Relaxed structures from a DFT study of an adlayer of CH3C on Al/Rh-terminated RhAl(110)

They can include metastable forms and reference structures, such as a clean host or a free molecule. Learned potentials proposed many of the starting structures, and made any amorphous part.

A slab (Al32C20H30Rh32), relaxed in rev-vdW-DF2 with the first 32 atoms held:
114
Lattice="10.3569 0 0 -3.4523 9.7646 0 0 0 22.5" pbc="T T F"
Rh 0.863 1.221 6
Al 3.452 1.221 6
Rh 6.042 1.221 6
Al 8.631 1.221 6
Al 0 3.662 6
Rh 2.589 3.662 6
Al 5.178 3.662 6
Rh 7.768 3.662 6
Rh -0.863 6.103 6
Al 1.726 6.103 6
Rh 4.315 6.103 6
Al 6.905 6.103 6
Al -1.726 8.544 6
Rh 0.863 8.544 6
Al 3.452 8.544 6
Rh 6.042 8.544 6
Al 0 0 8.114
Rh 2.589 0 8.114
Al 5.178 0 8.114
Rh 7.768 0 8.114
Rh -0.863 2.441 8.114
Al 1.726 2.441 8.114
Rh 4.315 2.441 8.114
Al 6.905 2.441 8.114
Al -1.726 4.882 8.114
Rh 0.863 4.882 8.114
Al 3.452 4.882 8.114
Rh 6.042 4.882 8.114
Rh -2.589 7.324 8.114
Al 0 7.324 8.114
Rh 2.589 7.324 8.114
Al 5.179 7.324 8.114
Rh 0.877 1.24 10.2
Al 3.472 1.202 10.162
Rh 6.068 1.216 10.234
Al 8.641 1.197 10.233
Rh 2.575 3.642 10.2
Al -0.02 3.681 10.162
Al 5.169 3.686 10.233
Rh 7.741 3.666 10.234
Rh -0.874 6.13 10.24
Al 1.753 6.102 10.237
Al -1.753 8.545 10.237
Rh 0.874 8.516 10.24
Rh 4.33 6.121 10.256
Al 6.888 6.115 10.284
Al 3.469 8.532 10.284
Rh 6.027 8.526 10.256
Al 1.727 2.441 12.292
Rh 4.285 2.358 12.346
Al 6.905 2.441 12.296
Rh -0.832 2.525 12.346
Al 8.621 4.887 12.286
Al 0 7.323 12.324
Al 1.735 9.76 12.284
Rh 2.652 0.041 12.36
Al 0.121 0.175 12.409
Al 3.332 4.708 12.407
Rh 0.8 4.841 12.36
Rh 7.982 0.086 12.545
Rh 5.827 4.796 12.547
Rh 2.593 7.093 12.547
Rh -2.593 7.552 12.547
Al 5.179 7.324 12.616
C 7.447 5.719 13.565
C 2.91 8.928 13.562
C 2.857 1.623 13.704
C 8.138 1.76 13.711
C 5.671 3.121 13.712
C 0.596 3.259 13.704
C 4.234 5.937 13.69
C 1.086 6.408 13.734
C -1.085 8.239 13.734
C 6.122 8.712 13.69
C 7.653 5.61 15.036
C 2.699 9.041 15.032
C 2.898 1.544 15.174
C 8.307 1.895 15.169
C 5.507 2.985 15.17
C 0.557 3.338 15.174
C 4.286 5.885 15.192
C 1.111 6.294 15.204
C -1.112 8.352 15.204
C 6.065 8.762 15.192
H -1.627 5.531 15.259
H 1.62 9.095 15.251
H 6.583 0.195 15.442
H 3.739 0.935 15.541
H 9.223 1.409 15.518
H 5.437 1.926 15.452
H 8.37 2.954 15.453
H 4.597 3.478 15.526
H -0.283 3.946 15.543
H 7.197 4.706 15.453
H 1.91 5.627 15.546
H 5.307 5.698 15.549
H -1.915 9.014 15.547
H 5.044 8.957 15.545
H 1.98 1.091 15.575
H 0.463 2.35 15.645
H 2.994 2.532 15.645
H 1.475 3.791 15.574
H 3.658 5.098 15.646
H 0.17 5.892 15.602
H 7.273 6.447 15.645
H 3.097 8.219 15.65
H -0.173 8.758 15.603
H 3.976 6.828 15.662
H 1.281 7.255 15.702
H -1.277 7.389 15.7
H 6.363 7.814 15.662
H 6.698 9.542 15.651
H 7.49 1.463 15.763
H 6.332 3.407 15.76

A slab (Al32C20H30Rh32), relaxed in rev-vdW-DF2 with the first 32 atoms held:
114
Lattice="10.3569 0 0 -3.4523 9.7646 0 0 0 22.5" pbc="T T F"
Rh 0.863 1.221 6
Al 3.452 1.221 6
Rh 6.042 1.221 6
Al 8.631 1.221 6
Al 0 3.662 6
Rh 2.589 3.662 6
Al 5.178 3.662 6
Rh 7.768 3.662 6
Rh -0.863 6.103 6
Al 1.726 6.103 6
Rh 4.315 6.103 6
Al 6.905 6.103 6
Al -1.726 8.544 6
Rh 0.863 8.544 6
Al 3.452 8.544 6
Rh 6.042 8.544 6
Al 0 0 8.114
Rh 2.589 0 8.114
Al 5.178 0 8.114
Rh 7.768 0 8.114
Rh -0.863 2.441 8.114
Al 1.726 2.441 8.114
Rh 4.315 2.441 8.114
Al 6.905 2.441 8.114
Al -1.726 4.882 8.114
Rh 0.863 4.882 8.114
Al 3.452 4.882 8.114
Rh 6.042 4.882 8.114
Rh -2.589 7.324 8.114
Al 0 7.324 8.114
Rh 2.589 7.324 8.114
Al 5.179 7.324 8.114
Rh 0.877 1.24 10.201
Al 3.472 1.201 10.162
Rh 6.068 1.217 10.233
Al 8.641 1.198 10.232
Rh 2.575 3.642 10.2
Al -0.02 3.681 10.163
Al 5.169 3.686 10.233
Rh 7.741 3.668 10.235
Rh -0.875 6.13 10.241
Al 1.753 6.101 10.237
Al -1.754 8.545 10.237
Rh 0.874 8.516 10.239
Rh 4.33 6.121 10.256
Al 6.888 6.115 10.285
Al 3.469 8.532 10.283
Rh 6.027 8.526 10.256
Al 1.727 2.441 12.293
Rh 4.285 2.358 12.346
Al 6.905 2.442 12.296
Rh -0.832 2.526 12.346
Al 8.619 4.889 12.29
Al 0 7.323 12.324
Al 1.735 9.76 12.279
Rh 2.652 0.04 12.36
Al 0.121 0.175 12.409
Al 3.332 4.707 12.405
Rh 0.799 4.841 12.36
Rh 7.983 0.088 12.542
Rh 5.826 4.796 12.549
Rh 2.592 7.092 12.546
Al 5.178 7.326 12.615
Rh -2.592 7.553 12.55
C 7.444 5.721 13.569
C 2.909 8.927 13.556
C 2.859 1.623 13.704
C 8.137 1.76 13.711
C 5.672 3.121 13.713
C 0.597 3.257 13.704
C 4.231 5.94 13.688
C 1.086 6.408 13.734
C -1.084 8.24 13.735
C 6.119 8.714 13.691
C 7.636 5.624 15.044
C 2.688 9.049 15.024
C 2.905 1.541 15.174
C 8.308 1.897 15.168
C 5.513 2.987 15.171
C 0.561 3.333 15.175
C 4.274 5.89 15.19
C 1.11 6.288 15.204
C -1.108 8.348 15.206
C 6.055 8.769 15.192
H 1.608 9.059 15.236
H -1.651 5.482 15.276
H 6.528 0.229 15.418
H 3.748 0.933 15.536
H 9.232 1.423 15.514
H 5.43 1.929 15.454
H 8.357 2.957 15.452
H 4.613 3.493 15.534
H -0.279 3.937 15.548
H 7.12 4.763 15.48
H 1.901 5.611 15.543
H 5.037 8.988 15.537
H 1.99 1.087 15.578
H 0.47 2.343 15.643
H 3.003 2.528 15.645
H 1.479 3.784 15.575
H 3.659 5.091 15.639
H 5.295 5.728 15.556
H 0.163 5.894 15.597
H 7.31 6.497 15.63
H -0.175 8.768 15.604
H -1.921 8.996 15.554
H 3.936 6.827 15.655
H 1.291 7.244 15.706
H -1.255 7.381 15.697
H 6.328 7.816 15.668
H 3.12 8.256 15.656
H 6.701 9.537 15.652
H 7.5 1.452 15.766
H 6.349 3.396 15.754

A slab (Al32C20H30Rh32), relaxed in rev-vdW-DF2 with the first 32 atoms held:
114
Lattice="10.3569 0 0 -3.4523 9.7646 0 0 0 22.5" pbc="T T F"
Rh 0.863 1.221 6
Al 3.452 1.221 6
Rh 6.042 1.221 6
Al 8.631 1.221 6
Al 0 3.662 6
Rh 2.589 3.662 6
Al 5.178 3.662 6
Rh 7.768 3.662 6
Rh -0.863 6.103 6
Al 1.726 6.103 6
Rh 4.315 6.103 6
Al 6.905 6.103 6
Al -1.726 8.544 6
Rh 0.863 8.544 6
Al 3.452 8.544 6
Rh 6.042 8.544 6
Al 0 0 8.114
Rh 2.589 0 8.114
Al 5.178 0 8.114
Rh 7.768 0 8.114
Rh -0.863 2.441 8.114
Al 1.726 2.441 8.114
Rh 4.315 2.441 8.114
Al 6.905 2.441 8.114
Al -1.726 4.882 8.114
Rh 0.863 4.882 8.114
Al 3.452 4.882 8.114
Rh 6.042 4.882 8.114
Rh -2.589 7.324 8.114
Al 0 7.324 8.114
Rh 2.589 7.324 8.114
Al 5.179 7.324 8.114
Rh 0.833 1.222 10.24
Al 3.427 1.233 10.162
Rh 6.027 1.201 10.2
Al 8.62 1.246 10.236
Rh 2.576 3.685 10.234
Al 5.203 3.661 10.232
Al 1.7 6.105 10.232
Rh 4.328 6.08 10.234
Al -1.717 8.519 10.237
Al 3.477 8.532 10.162
Rh 6.071 8.542 10.241
Rh 0.876 8.564 10.201
Al -0.018 3.674 10.284
Rh 7.779 3.681 10.257
Rh -0.876 6.084 10.257
Al 6.921 6.092 10.285
Al -0.001 0 12.323
Al 5.177 0.002 12.292
Al 1.718 2.449 12.285
Rh 4.246 2.386 12.345
Al 3.45 4.884 12.295
Al 5.185 7.317 12.287
Rh 2.656 7.382 12.345
Rh 2.605 0.073 12.36
Al 6.779 2.271 12.406
Al 0.123 7.497 12.41
Rh 4.297 9.693 12.36
Rh 9.275 2.368 12.546
Rh 6.031 4.653 12.547
Rh 0.871 5.114 12.543
Rh -2.374 7.395 12.548
Al -1.726 4.882 12.62
C 0.541 3.279 13.561
C 6.36 6.487 13.567
C 9.132 0.719 13.733
C 4.029 0.796 13.703
C 7.636 3.53 13.69
C 4.501 3.949 13.711
C 2.398 5.819 13.71
C -0.732 6.236 13.691
C -2.227 9.047 13.733
C 2.872 8.973 13.704
C 0.715 3.122 15.033
C 6.193 6.641 15.04
C 9.018 0.703 15.204
C 3.94 0.81 15.173
C 7.565 3.556 15.192
C 4.423 3.751 15.169
C 2.469 6.025 15.167
C -0.666 6.197 15.193
C 2.96 8.965 15.174
C -2.113 9.06 15.203
H 1.129 2.125 15.256
H 5.742 7.622 15.266
H 3.448 3.329 15.448
H 1.432 3.84 15.441
H 3.448 6.435 15.45
H 8.124 1.235 15.548
H 3.086 1.4 15.539
H 5.192 3.061 15.53
H -0.14 5.301 15.545
H 5.511 5.896 15.462
H 1.707 6.729 15.515
H 3.812 8.374 15.544
H -1.222 8.523 15.548
H 6.534 0.217 15.572
H 1.412 0.317 15.6
H 4.839 1.231 15.644
H 7.028 2.701 15.64
H -0.195 3.22 15.648
H 7.052 4.457 15.551
H 7.114 6.581 15.642
H 2.059 8.549 15.645
H 5.5 9.445 15.599
H 0.367 9.559 15.576
H 9.868 1.183 15.7
H 8.557 3.572 15.665
H -1.659 6.159 15.664
H -0.144 7.055 15.653
H -2.967 8.587 15.698
H 4.54 4.671 15.758
H 2.331 5.112 15.763

A slab (Al32C20H30Rh32), relaxed in rev-vdW-DF2 with the first 32 atoms held:
114
Lattice="10.3569 0 0 -3.4523 9.7646 0 0 0 22.5" pbc="T T F"
Rh 0.863 1.221 6
Al 3.452 1.221 6
Rh 6.042 1.221 6
Al 8.631 1.221 6
Al 0 3.662 6
Rh 2.589 3.662 6
Al 5.178 3.662 6
Rh 7.768 3.662 6
Rh -0.863 6.103 6
Al 1.726 6.103 6
Rh 4.315 6.103 6
Al 6.905 6.103 6
Al -1.726 8.544 6
Rh 0.863 8.544 6
Al 3.452 8.544 6
Rh 6.042 8.544 6
Al 0 0 8.114
Rh 2.589 0 8.114
Al 5.178 0 8.114
Rh 7.768 0 8.114
Rh -0.863 2.441 8.114
Al 1.726 2.441 8.114
Rh 4.315 2.441 8.114
Al 6.905 2.441 8.114
Al -1.726 4.882 8.114
Rh 0.863 4.882 8.114
Al 3.452 4.882 8.114
Rh 6.042 4.882 8.114
Rh -2.589 7.324 8.114
Al 0 7.324 8.114
Rh 2.589 7.324 8.114
Al 5.179 7.324 8.114
Rh 0.854 1.248 10.237
Al 3.477 1.218 10.235
Rh 2.598 3.634 10.236
Al -0.024 3.665 10.235
Rh -0.849 6.123 10.204
Al 1.747 6.088 10.165
Rh 4.344 6.104 10.237
Al 6.915 6.081 10.235
Rh 0.849 8.524 10.204
Rh 6.011 8.543 10.237
Al -1.748 8.559 10.165
Al 3.441 8.566 10.235
Rh 6.053 1.237 10.255
Al 8.614 1.233 10.278
Rh 7.757 3.646 10.255
Al 5.195 3.65 10.278
Al -0.001 0.001 12.263
Al 1.728 2.441 12.328
Al 3.454 4.881 12.261
Al -0.001 7.323 12.3
Al 5.177 7.325 12.33
Rh 0.927 4.929 12.361
Al -1.6 5.059 12.416
Rh 2.565 7.248 12.363
Rh -2.567 7.399 12.363
Al 1.601 9.588 12.419
Rh -0.926 9.715 12.362
Rh 4.316 2.212 12.537
Rh -0.862 2.67 12.537
Rh 6.258 4.958 12.537
Rh 4.099 9.69 12.537
Al 6.906 2.443 12.596
C 9.182 0.83 13.539
C 4.628 4.051 13.537
C 5.939 1.08 13.681
C 2.812 1.515 13.732
C 0.643 3.366 13.732
C 7.873 3.807 13.681
C 1.14 6.515 13.71
C 6.409 6.608 13.734
C 3.942 8.041 13.734
C -1.144 8.128 13.711
C 9.455 0.634 14.987
C 4.353 4.25 14.984
H 0.104 0.996 15.226
C 5.952 1.11 15.186
C 2.836 1.355 15.2
C 0.624 3.52 15.201
C 7.862 3.782 15.185
H 3.358 3.859 15.227
H 4.301 5.323 15.204
C 1.213 6.467 15.181
C 6.555 6.63 15.204
C 3.788 8.022 15.202
C -1.219 8.173 15.182
H 6.023 9.326 15.215
H 3.591 0.623 15.505
H -0.134 4.244 15.515
H 2.064 5.868 15.541
H 7.49 6.158 15.519
H 2.846 8.489 15.507
H -2.07 8.774 15.541
H 1.875 0.994 15.588
H 6.972 1.043 15.586
H 5.527 2.044 15.576
H 8.288 2.85 15.579
H 1.585 3.883 15.586
H 6.843 3.853 15.588
H 0.306 6.03 15.622
H 3.775 6.999 15.602
H -1.329 7.17 15.616
H 1.318 7.468 15.619
H 6.572 7.655 15.598
H -0.312 8.605 15.626
H 5.384 0.296 15.668
H 8.768 1.101 15.718
H 3.075 2.276 15.747
H 0.393 2.594 15.741
H 5.055 3.809 15.719
H 8.431 4.599 15.662
H 5.757 6.097 15.734
H 4.576 8.565 15.738

A slab (Al32C24H36Rh32), relaxed in rev-vdW-DF2 with the first 32 atoms held:
124
Lattice="10.3569 0 0 -3.4523 9.7646 0 0 0 22.5" pbc="T T F"
Rh 0.863 1.221 6
Al 3.452 1.221 6
Rh 6.042 1.221 6
Al 8.631 1.221 6
Al 0 3.662 6
Rh 2.589 3.662 6
Al 5.178 3.662 6
Rh 7.768 3.662 6
Rh -0.863 6.103 6
Al 1.726 6.103 6
Rh 4.315 6.103 6
Al 6.905 6.103 6
Al -1.726 8.544 6
Rh 0.863 8.544 6
Al 3.452 8.544 6
Rh 6.042 8.544 6
Al 0 0 8.114
Rh 2.589 0 8.114
Al 5.178 0 8.114
Rh 7.768 0 8.114
Rh -0.863 2.441 8.114
Al 1.726 2.441 8.114
Rh 4.315 2.441 8.114
Al 6.905 2.441 8.114
Al -1.726 4.882 8.114
Rh 0.863 4.882 8.114
Al 3.452 4.882 8.114
Rh 6.042 4.882 8.114
Rh -2.589 7.324 8.114
Al 0 7.324 8.114
Rh 2.589 7.324 8.114
Al 5.179 7.324 8.114
Al 0.013 3.648 10.146
Rh 0.872 1.191 10.24
Rh 6.024 1.22 10.243
Al 8.608 1.222 10.187
Rh 2.614 3.661 10.238
Al 5.186 3.661 10.239
Rh 7.759 3.678 10.238
Rh -0.88 6.107 10.234
Al 1.72 6.126 10.183
Al -1.724 8.533 10.238
Rh 0.862 8.556 10.243
Al 3.416 8.572 10.219
Al 3.468 1.208 10.252
Rh 4.306 6.108 10.272
Al 6.89 6.118 10.251
Rh 6.035 8.552 10.272
Al 1.745 2.421 12.259
Al -1.669 4.846 12.31
Rh 0.83 4.816 12.348
Al 3.452 4.872 12.301
Al 5.035 7.427 12.252
Al -3.431 9.751 12.304
Rh -0.804 2.492 12.365
Al 7.037 2.64 12.448
Al -0.143 7.131 12.441
Rh 7.762 0.237 12.454
Rh 4.503 2.486 12.491
Rh 2.366 7.257 12.466
Rh -0.824 9.558 12.479
Al 1.727 9.759 12.525
Rh 6.079 4.977 12.588
Rh 7.683 7.237 12.653
C 2.9 1.603 13.543
C 3.776 8.313 13.513
C 6.098 1.396 13.638
C 9.251 0.89 13.677
C 0.126 3.583 13.723
C 2.224 5.639 13.682
C 0.748 8.392 13.652
C 4.567 4.085 13.759
C 6.015 6.7 13.782
C -2.3 8.971 13.762
C 7.537 4.758 14.094
C -2.062 5.899 14.145
C 2.825 1.717 15.011
H -0.211 6.255 15.035
C 3.826 8.499 14.96
C 9.26 1.003 15.14
C 5.932 1.337 15.134
H 6.981 2.962 15.082
C 2.204 5.718 15.149
C 0.342 3.593 15.173
C 4.649 4.15 15.231
C 0.811 8.471 15.151
C -2.221 9.004 15.233
H 2.836 2.777 15.267
C 7.587 3.831 15.253
C 5.938 6.724 15.267
H 4.852 8.652 15.253
H 3.31 9.384 15.292
H 1.889 1.329 15.404
H 1.324 3.177 15.401
H 8.604 3.5 15.395
C -1.246 6.153 15.353
H 5.33 0.512 15.501
H -0.151 1.422 15.478
H 8.475 1.657 15.53
H 5.429 2.224 15.504
H 3.056 6.295 15.513
H 1.819 8.362 15.54
H 0.455 9.436 15.515
H 3.626 1.275 15.617
H 5.659 4.281 15.59
H 0.34 4.596 15.576
H 2.279 4.75 15.646
H 4.114 5.002 15.634
H 1.336 6.229 15.573
H 4.941 6.48 15.624
H 3.466 7.681 15.585
H -1.199 8.963 15.601
H 0.811 0.139 15.677
H 9.167 0.059 15.684
H 6.868 1.296 15.709
H 0.226 7.74 15.709
H 6.128 7.724 15.662
H -2.771 8.199 15.713
H -0.349 3.018 15.787
H 4.241 3.298 15.777
H 6.628 6.065 15.803
H -1.532 7.068 15.862
H -1.319 5.357 16.099
H 7.296 4.296 16.213

A slab (Al32C24H36Rh32), relaxed in rev-vdW-DF2 with the first 32 atoms held:
124
Lattice="10.3569 0 0 -3.4523 9.7646 0 0 0 22.5" pbc="T T F"
Rh 0.863 1.221 6
Al 3.452 1.221 6
Rh 6.042 1.221 6
Al 8.631 1.221 6
Al 0 3.662 6
Rh 2.589 3.662 6
Al 5.178 3.662 6
Rh 7.768 3.662 6
Rh -0.863 6.103 6
Al 1.726 6.103 6
Rh 4.315 6.103 6
Al 6.905 6.103 6
Al -1.726 8.544 6
Rh 0.863 8.544 6
Al 3.452 8.544 6
Rh 6.042 8.544 6
Al 0 0 8.114
Rh 2.589 0 8.114
Al 5.178 0 8.114
Rh 7.768 0 8.114
Rh -0.863 2.441 8.114
Al 1.726 2.441 8.114
Rh 4.315 2.441 8.114
Al 6.905 2.441 8.114
Al -1.726 4.882 8.114
Rh 0.863 4.882 8.114
Al 3.452 4.882 8.114
Rh 6.042 4.882 8.114
Rh -2.589 7.324 8.114
Al 0 7.324 8.114
Rh 2.589 7.324 8.114
Al 5.179 7.324 8.114
Al 3.459 1.217 10.223
Rh 6.036 1.221 10.245
Al 8.625 1.216 10.213
Rh 7.763 3.648 10.215
Al 0.007 3.657 10.21
Al 5.182 3.66 10.217
Rh -0.857 6.106 10.205
Al 1.732 6.105 10.211
Al 6.899 6.104 10.213
Al -1.728 8.547 10.211
Al 3.444 8.549 10.225
Rh 0.865 8.552 10.236
Rh 0.862 1.224 10.276
Rh 2.595 3.658 10.275
Rh 4.321 6.11 10.281
Rh 6.032 8.539 10.283
Al -1.718 4.883 12.234
Al 10.343 0.005 12.279
Al 1.743 2.436 12.317
Al 3.474 4.875 12.283
Al -0.025 7.279 12.335
Al 6.951 2.491 12.382
Al 5.17 7.331 12.36
Al 5.16 0.002 12.461
Rh 7.649 0.052 12.485
Rh 4.415 2.396 12.507
Rh 9.444 2.533 12.522
Rh 6.161 4.849 12.511
Rh 0.78 4.935 12.497
Rh -2.5 7.251 12.492
Rh 2.482 7.355 12.483
Rh -0.81 9.672 12.493
C 9.16 0.822 13.642
C 0.801 8.462 13.649
C 6.067 1.319 13.669
C 2.909 1.591 13.681
C 0.587 3.272 13.714
C 7.945 3.752 13.711
C 4.643 4.064 13.675
C 2.314 5.682 13.674
C -0.944 5.99 13.671
C 6.376 6.503 13.721
C 3.955 8.156 13.706
C -2.322 8.951 13.68
C 9.025 0.696 15.092
C 4.69 4.05 15.138
C 2.397 5.618 15.135
C -0.831 6.202 15.108
C 0.81 8.519 15.127
C -2.444 9.034 15.141
C 5.987 1.27 15.153
C 2.881 1.514 15.15
C 0.492 3.364 15.182
C 7.919 3.594 15.163
C 6.581 6.39 15.175
C 3.796 8.11 15.17
H -1.044 7.226 15.381
H 5.673 9.416 15.371
H 0.932 0.303 15.463
H 8.046 0.996 15.459
H 4.968 1.385 15.515
H 1.862 1.564 15.531
H 8.243 2.608 15.476
H 5.381 3.312 15.54
H 0.162 4.34 15.527
H 2.225 4.611 15.498
H 6.687 5.363 15.508
H 3.379 5.909 15.492
H 0.162 5.987 15.497
H 7.47 6.898 15.52
H 2.785 7.88 15.477
H 7.01 8.546 15.499
H -0.178 8.732 15.527
H 6.331 0.321 15.562
H 3.284 0.588 15.553
H -0.199 2.649 15.622
H 3.725 3.807 15.579
H 6.942 3.764 15.617
H 4.949 5.015 15.569
H 4.416 7.329 15.626
H 1.066 7.581 15.616
H 1.457 9.268 15.571
H 9.771 1.217 15.699
H 6.566 2.023 15.693
H 3.408 2.32 15.658
H 1.444 3.183 15.689
H 8.595 4.255 15.716
H -1.517 5.619 15.735
H 1.702 6.244 15.703
H 4.077 9.01 15.711
H 5.766 6.811 15.788
H -1.644 8.615 15.763
